Relaxed structures: In0.375Ga0.625As/In0.125Al0.8125Ga0.0625As0.8125P0.1875 on In0.25Ga0.75As(001)

Each layer is strained to the substrate's lattice, and an alloy is one quasirandom cell.

Bulk In0.125Al0.8125Ga0.0625As0.8125P0.1875, strained in its (001) plane (13 Al, 13 As, 1 Ga, 2 In and 3 P atoms), relaxed in r2SCAN+rVV10:
32
Lattice="8.1459 0 0 0 8.1459 0 0 0 11.1811" pbc="T T T"
Al 4.131 4.087 0.714
Al 8.085 4.081 0.72
In 4.099 8.132 0.662
Al 8.114 8.139 0.675
As 2.042 4.163 2.02
P 6.101 4.067 2.111
As 1.942 8.059 2.107
As 6.198 0.011 2.197
Al 6.079 2.094 3.523
Al 2.024 6.084 3.529
Al 6.119 6.055 3.483
In 2.064 2.064 3.566
As 4.088 6.093 4.894
As 8.13 6.082 4.915
P 4.185 2.051 4.974
As 8.031 2.058 4.995
Ga 4.106 0.026 6.273
Al 4.135 4.043 6.309
Al 8.09 4.084 6.344
Al 8.126 8.131 6.302
As 2.035 4.065 7.644
As 2.046 0.008 7.677
P 6.115 4.077 7.675
As 6.11 8.141 7.709
Al 6.124 2.096 9.03
Al 6.116 6.05 9.017
Al 2.022 2.062 9.069
Al 2.027 6.084 9.054
As 4.087 2.151 10.398
As 4.094 5.993 10.374
As 8.131 2.051 10.48
As 8.119 6.095 10.456

A superlattice of the two layers (19 Al, 43 As, 16 Ga, 13 In and 5 P atoms), relaxed in r2SCAN:
96
Lattice="8.1459 0 0 0 8.1459 0 0 0 34.3851" pbc="T T T"
Ga 4.097 4.084 0.673
Ga 4.113 8.13 0.669
Ga 8.133 4.133 0.753
In 8.124 8.086 0.751
As 2.063 4.157 2.074
As 6.091 4.181 2.116
As 5.985 8.039 2.225
As 2.172 8.057 2.161
In 2.085 2.065 3.627
In 6.065 2.073 3.643
Ga 2.094 6.075 3.606
Ga 6.058 6.071 3.66
As 0.015 6.105 4.96
As 4.062 6.003 5.113
As 0.006 2.027 5.152
As 4.07 2.14 5.285
In 0.004 4.116 6.665
Ga 4.068 4.111 6.688
In 0.004 8.089 6.671
In 4.07 8.104 6.682
As 2.137 4.093 8.181
As 6.008 4.095 8.176
As 2.038 8.139 8.293
As 6.108 8.138 8.287
Ga 2.073 2.075 9.613
Ga 6.07 2.074 9.614
Ga 2.076 6.084 9.612
Ga 6.069 6.085 9.613
As 0.002 2.141 10.947
As 0.001 6.015 10.907
As 4.07 6.112 11.048
As 4.068 2.036 11.086
Ga 0.001 4.106 12.396
In 0.009 8.127 12.421
Ga 4.069 4.101 12.457
Ga 4.064 8.117 12.48
As 6.135 4.149 13.801
As 2.006 4.157 13.816
As 6.031 8.065 13.92
As 2.114 8.061 13.959
Ga 6.116 6.069 15.316
In 2.02 2.086 15.398
In 6.118 2.072 15.374
Ga 2.02 6.058 15.367
As 4.097 5.967 16.708
As 8.111 6.093 16.795
As 4.08 2.158 16.949
As 8.131 2.042 17.016
In 4.09 8.069 18.247
Al 4.137 4.134 18.33
Al 8.076 4.118 18.313
Al 8.116 8.093 18.276
As 2.034 4.202 19.612
P 6.105 4.097 19.717
As 1.942 8.03 19.706
As 6.191 8.133 19.787
In 2.063 2.07 21.121
Al 6.078 2.093 21.095
Al 6.12 6.06 21.102
Al 2.02 6.086 21.152
P 4.181 2.056 22.545
As 4.087 6.093 22.5
As 8.127 6.084 22.526
As 8.035 2.059 22.564
Ga 4.105 0.036 23.854
Al 4.134 4.038 23.896
Al 8.09 4.077 23.932
Al 8.127 8.14 23.886
As 2.034 4.062 25.232
As 2.044 0.011 25.257
P 6.115 4.073 25.258
As 6.111 8.145 25.287
Al 2.02 2.057 26.648
Al 6.126 2.093 26.606
Al 2.025 6.088 26.634
Al 6.118 6.052 26.593
As 4.096 6.003 27.949
As 4.089 2.139 27.963
As 8.117 6.097 28.041
As 8.128 2.048 28.054
Al 8.11 0 29.439
Al 4.132 4.077 29.441
In 4.108 8.138 29.43
Al 8.084 4.072 29.474
As 2.055 4.143 30.751
P 6.085 4.052 30.844
As 1.941 8.072 30.864
As 6.204 0.025 30.978
Al 6.11 6.032 32.206
Al 2.037 6.071 32.237
In 2.079 2.07 32.339
Al 6.067 2.117 32.306
As 8.139 5.995 33.576
As 4.085 6.1 33.609
P 4.184 2.043 33.78
As 8.038 2.147 33.751
